Relaxed crystal structures

PbCu16Cd8Si7Te32 (P-42m), relaxed in HSEsol:
{"group": "P-42m", "cell": {"a": 12.206, "c": 11.858}, "sites": [["Pb", "1a", 0, 0, 0], ["Si", "1d", 0.5, 0.5, 0], ["Si", "2e", 0.5, 0, 0], ["Si", "4n", 0.2513, 0.2513, 0.5008], ["Cd", "1c", 0, 0, 0.5], ["Cd", "1b", 0.5, 0.5, 0.5], ["Cd", "2f", 0.5, 0, 0.5], ["Cd", "4n", 0.252, 0.252, 0.0006], ["Cu", "8o", -0.0007, 0.2545, 0.2557], ["Cu", "8o", 0.5006, 0.2506, 0.2488], ["Te", "4n", 0.1268, 0.1268, 0.1492], ["Te", "4n", 0.6138, 0.6138, 0.1331], ["Te", "8o", 0.615, 0.1148, 0.1331], ["Te", "4n", 0.3654, 0.3654, 0.6342], ["Te", "4n", 0.1359, 0.1359, 0.6323], ["Te", "8o", 0.3678, 0.1374, 0.369]]}

Cu16Cd8ThSi7Te32 (P-42m), relaxed in HSEsol:
{"group": "P-42m", "cell": {"a": 12.218, "c": 11.933}, "sites": [["Th", "1a", 0, 0, 0], ["Si", "1d", 0.5, 0.5, 0], ["Si", "2e", 0.5, 0, 0], ["Si", "4n", 0.2513, 0.2513, 0.5016], ["Cd", "1c", 0, 0, 0.5], ["Cd", "1b", 0.5, 0.5, 0.5], ["Cd", "2f", 0.5, 0, 0.5], ["Cd", "4n", 0.256, 0.256, -0.0036], ["Cu", "8o", -0.0006, 0.2566, 0.2584], ["Cu", "8o", 0.5001, 0.2507, 0.2493], ["Te", "4n", 0.1348, 0.1348, 0.1511], ["Te", "4n", 0.6132, 0.6132, 0.133], ["Te", "8o", 0.6142, 0.1143, 0.134], ["Te", "4n", 0.3655, 0.3655, 0.6345], ["Te", "4n", 0.1357, 0.1357, 0.6329], ["Te", "8o", 0.3686, 0.1379, 0.3714]]}

PbCu15Cd8GaSi7Te32 (P1), relaxed in HSEsol:
{"group": "P1", "cell": {"a": 12.227, "b": 12.321, "c": 11.948, "alpha": 89.32, "beta": 89.85, "gamma": 90.01}, "sites": [["Pb", "1a", 0.0246, 0.001, -0.0114], ["Ga", "1a", 0.0073, 0.2646, 0.2625], ["Si", "1a", 0.5029, 0.5008, -0.0002], ["Si", "1a", 0.4969, -0.0007, -0.0002], ["Si", "1a", 0.0045, 0.5015, -0.002], ["Si", "1a", 0.2535, 0.2475, 0.5054], ["Si", "1a", 0.7463, 0.7497, 0.4978], ["Si", "1a", 0.2536, 0.7477, 0.4978], ["Si", "1a", 0.7473, 0.2564, 0.5014], ["Cd", "1a", 0.0065, -0.0077, 0.5061], ["Cd", "1a", 0.5007, 0.5019, 0.5003], ["Cd", "1a", 0.5062, -0.0019, 0.4984], ["Cd", "1a", -0.0107, 0.5121, 0.5065], ["Cd", "1a", 0.2565, 0.2584, 0.0003], ["Cd", "1a", 0.7521, 0.7547, 0.0033], ["Cd", "1a", 0.2514, 0.7487, -0.0072], ["Cd", "1a", 0.7452, 0.2383, -0.0088], ["Cu", "1a", -0.0008, 0.7492, 0.2505], ["Cu", "1a", 0.2559, -0.0057, 0.7407], ["Cu", "1a", 0.7436, -0.003, 0.743], ["Cu", "1a", -0.0027, 0.2524, 0.7449], ["Cu", "1a", -0.0057, 0.7339, 0.736], ["Cu", "1a", 0.7508, 0, 0.2461], ["Cu", "1a", 0.2593, 0.0014, 0.2674], ["Cu", "1a", 0.5013, 0.2519, 0.2485], ["Cu", "1a", 0.4991, 0.753, 0.2454], ["Cu", "1a", 0.4988, 0.2478, 0.7527], ["Cu", "1a", 0.5002, 0.7487, 0.7511], ["Cu", "1a", 0.2526, 0.5037, 0.2458], ["Cu", "1a", 0.7479, 0.5027, 0.2508], ["Cu", "1a", 0.2533, 0.4971, 0.7526], ["Cu", "1a", 0.747, 0.4989, 0.7517], ["Te", "1a", 0.1383, 0.1412, 0.1625], ["Te", "1a", 0.8795, 0.8788, 0.1399], ["Te", "1a", 0.1324, 0.8533, 0.8318], ["Te", "1a", 0.8708, 0.1224, 0.8475], ["Te", "1a", 0.6144, 0.6157, 0.13], ["Te", "1a", 0.3887, 0.3887, 0.1332], ["Te", "1a", 0.6127, 0.3839, 0.8694], ["Te", "1a", 0.3878, 0.6113, 0.8677], ["Te", "1a", 0.6101, 0.1123, 0.1332], ["Te", "1a", 0.3789, 0.8877, 0.1316], ["Te", "1a", 0.1128, 0.3841, 0.8662], ["Te", "1a", 0.8825, 0.6106, 0.8695], ["Te", "1a", 0.3806, 0.1123, 0.8677], ["Te", "1a", 0.6107, 0.886, 0.868], ["Te", "1a", 0.8814, 0.3869, 0.1297], ["Te", "1a", 0.1136, 0.6149, 0.1316], ["Te", "1a", 0.3654, 0.3637, 0.6337], ["Te", "1a", 0.6348, 0.6354, 0.6332], ["Te", "1a", 0.3666, 0.6359, 0.3645], ["Te", "1a", 0.6346, 0.3662, 0.3658], ["Te", "1a", 0.1359, 0.1351, 0.6351], ["Te", "1a", 0.8605, 0.8601, 0.6309], ["Te", "1a", 0.1368, 0.8611, 0.3671], ["Te", "1a", 0.8639, 0.1364, 0.3717], ["Te", "1a", 0.3718, 0.1402, 0.3753], ["Te", "1a", 0.6353, 0.8646, 0.3646], ["Te", "1a", 0.1416, 0.6279, 0.6268], ["Te", "1a", 0.8612, 0.3683, 0.6308], ["Te", "1a", 0.6334, 0.138, 0.6284], ["Te", "1a", 0.3714, 0.8608, 0.6242], ["Te", "1a", 0.8603, 0.6375, 0.3666], ["Te", "1a", 0.1403, 0.3817, 0.3846]]}

Cu16Cd8Si7PoTe32 (P-42m), relaxed in HSEsol:
{"group": "P-42m", "cell": {"a": 12.208, "c": 11.908}, "sites": [["Po", "1a", 0, 0, 0], ["Si", "1d", 0.5, 0.5, 0], ["Si", "2e", 0.5, 0, 0], ["Si", "4n", 0.2518, 0.2518, 0.5007], ["Cd", "1c", 0, 0, 0.5], ["Cd", "1b", 0.5, 0.5, 0.5], ["Cd", "2f", 0.5, 0, 0.5], ["Cd", "4n", 0.2514, 0.2514, 0.0014], ["Cu", "8o", -0.0016, 0.2569, 0.2587], ["Cu", "8o", 0.5011, 0.251, 0.2479], ["Te", "4n", 0.1306, 0.1306, 0.1568], ["Te", "4n", 0.6139, 0.6139, 0.1325], ["Te", "8o", 0.6153, 0.1149, 0.1327], ["Te", "4n", 0.3656, 0.3656, 0.6343], ["Te", "4n", 0.1363, 0.1363, 0.6315], ["Te", "8o", 0.3691, 0.1382, 0.3698]]}
